Relaxed structures: HfPd5Cu2

One point defect at a time was put into HfPd5Cu2: Cu vacancy; Pd vacancy (next to 4 Hf and 8 Pd); Hf vacancy. The perfect cell has 32 atoms. Its lattice was held, and the atoms relaxed.

A neutral Cu vacancy in HfPd5Cu2 (C2/m), 32-atom cell, relaxed in r2SCAN:
31
Lattice="2.0235 -2.0235 -7.0947 0 -8.0942 0 -8.0942 0 0" pbc="T T T"
Pd -4.043 -8.098 -7.089
Hf -2.014 -6.06 -7.058
Hf 2.012 -2.034 -7.058
Pd -6.071 -8.089 -5.195
Pd -2.023 -8.123 -5.161
Pd -4.053 -6.07 -5.195
Pd 0.005 -6.072 -5.187
Pd -6.069 -4.053 -5.187
Pd -2.024 -4.016 -5.153
Pd -4.018 -2.024 -5.161
Pd -0.031 -2.023 -5.153
Cu -4.066 -8.075 -3.556
Cu 0.019 -8.075 -3.558
Cu -4.066 -4.066 -3.558
Cu 0.019 -4.066 -3.55
Cu -6.07 -6.072 -3.531
Cu -2.026 -6.072 -3.539
Cu -6.069 -2.021 -3.539
Pd -6.074 -8.095 -1.903
Pd -2.021 -8.13 -1.945
Pd -4.046 -6.067 -1.903
Pd -0.002 -6.078 -1.902
Pd -6.063 -4.045 -1.902
Pd -2.03 -4.012 -1.943
Pd -4.011 -2.026 -1.945
Pd -0.035 -2.017 -1.943
Pd -2.027 -6.075 -0.01
Hf -0.011 -4.036 -0.032
Pd -6.066 -2.02 -0.01
Pd -2.027 -2.02 -0.006
Hf -4.036 -0.011 -0.009

A neutral Cu vacancy in HfPd5Cu2 (C2/m), 32-atom cell, relaxed in PBEsol:
31
Lattice="2.0077 -2.0077 -7.0759 0 -8.0308 0 -8.0308 0 0" pbc="T T T"
Pd -4.011 -8.035 -7.069
Hf -1.998 -6.013 -7.041
Hf 1.997 -2.017 -7.041
Pd -6.024 -8.026 -5.183
Pd -4.021 -6.022 -5.183
Pd 0.005 -6.024 -5.176
Pd -6.022 -4.021 -5.176
Pd -2.007 -8.061 -5.145
Pd -2.008 -3.984 -5.137
Pd -3.986 -2.009 -5.145
Pd -0.031 -2.007 -5.137
Cu -4.035 -8.011 -3.545
Cu 0.02 -8.011 -3.547
Cu -6.022 -6.024 -3.524
Cu -2.01 -6.025 -3.532
Cu -4.035 -4.036 -3.547
Cu 0.02 -4.036 -3.54
Cu -6.022 -2.005 -3.532
Pd -2.005 -8.067 -1.941
Pd -6.026 -8.032 -1.896
Pd -4.014 -6.02 -1.896
Pd -0.002 -6.03 -1.895
Pd -6.016 -4.013 -1.895
Pd -2.014 -3.981 -1.94
Pd -3.98 -2.01 -1.941
Pd -0.035 -2.001 -1.94
Pd -2.012 -6.028 -0.01
Hf -0.011 -4.005 -0.031
Pd -6.019 -2.004 -0.01
Pd -2.011 -2.004 -0.007
Hf -4.005 -0.01 -0.006

A neutral Pd vacancy (next to 4 Hf and 8 Pd) in HfPd5Cu2 (C2/m), 32-atom cell, relaxed in r2SCAN:
{"group": "C2/m", "cell": {"a": 11.447, "b": 11.447, "c": 7.65, "beta": 111.97}, "sites": [["Cu", "4i", 0.1239, 0, 0.4994], ["Cu", "4i", 0.1257, 0.5, 0.499], ["Cu", "8j", 0.1257, 0.249, 0.5032], ["Hf", "4g", 0, 0.2484, 0], ["Hf", "4i", 0.2485, 0, 0.0006], ["Pd", "2b", 0, 0.5, 0], ["Pd", "4e", 0.25, 0.25, 0], ["Pd", "8j", 0.057, 0.123, 0.737], ["Pd", "8j", 0.0576, 0.3748, 0.7304], ["Pd", "8j", 0.1891, 0.1231, 0.2645], ["Pd", "8j", 0.1922, 0.3748, 0.2684]]}

A neutral Pd vacancy (next to 4 Hf and 8 Pd) in HfPd5Cu2 (C2/m), 32-atom cell, relaxed in PBEsol:
{"group": "C2/m", "cell": {"a": 11.357, "b": 11.357, "c": 7.624, "beta": 111.86}, "sites": [["Cu", "4i", 0.1242, 0, 0.4997], ["Cu", "4i", 0.1255, 0.5, 0.4991], ["Cu", "8j", 0.1256, 0.2492, 0.5028], ["Hf", "4g", 0, 0.2478, 0], ["Hf", "4i", 0.2479, 0, 0.0004], ["Pd", "2b", 0, 0.5, 0], ["Pd", "4e", 0.25, 0.25, 0], ["Pd", "8j", 0.057, 0.1232, 0.7362], ["Pd", "8j", 0.0577, 0.3749, 0.731], ["Pd", "8j", 0.1894, 0.1233, 0.2651], ["Pd", "8j", 0.192, 0.3748, 0.268]]}

A neutral Hf vacancy in HfPd5Cu2 (C2/m), 32-atom cell, relaxed in r2SCAN:
{"group": "C2/m", "cell": {"a": 11.447, "b": 11.447, "c": 7.65, "beta": 111.97}, "sites": [["Cu", "4i", 0.1226, 0, 0.5017], ["Cu", "4i", 0.1288, 0.5, 0.5056], ["Cu", "8j", 0.1247, 0.2471, 0.5009], ["Hf", "2b", 0, 0.5, 0], ["Hf", "4e", 0.25, 0.25, 0], ["Pd", "4g", 0, 0.2529, 0], ["Pd", "4i", 0.2466, 0.5, 0.9989], ["Pd", "8j", 0.056, 0.3748, 0.727], ["Pd", "8j", 0.0589, 0.1245, 0.7381], ["Pd", "8j", 0.1907, 0.1252, 0.2648], ["Pd", "8j", 0.1923, 0.375, 0.2715]]}

A neutral Hf vacancy in HfPd5Cu2 (C2/m), 32-atom cell, relaxed in PBEsol:
{"group": "C2/m", "cell": {"a": 11.357, "b": 11.357, "c": 7.624, "beta": 111.86}, "sites": [["Cu", "4i", 0.1226, 0, 0.5019], ["Cu", "4i", 0.1285, 0.5, 0.5048], ["Cu", "8j", 0.1249, 0.2471, 0.5013], ["Hf", "2b", 0, 0.5, 0], ["Hf", "4e", 0.25, 0.25, 0], ["Pd", "4g", 0, 0.2522, 0], ["Pd", "4i", 0.2473, 0.5, 0.9988], ["Pd", "8j", 0.0563, 0.3747, 0.7276], ["Pd", "8j", 0.0584, 0.124, 0.739], ["Pd", "8j", 0.1899, 0.1245, 0.2642], ["Pd", "8j", 0.1922, 0.3749, 0.2708]]}
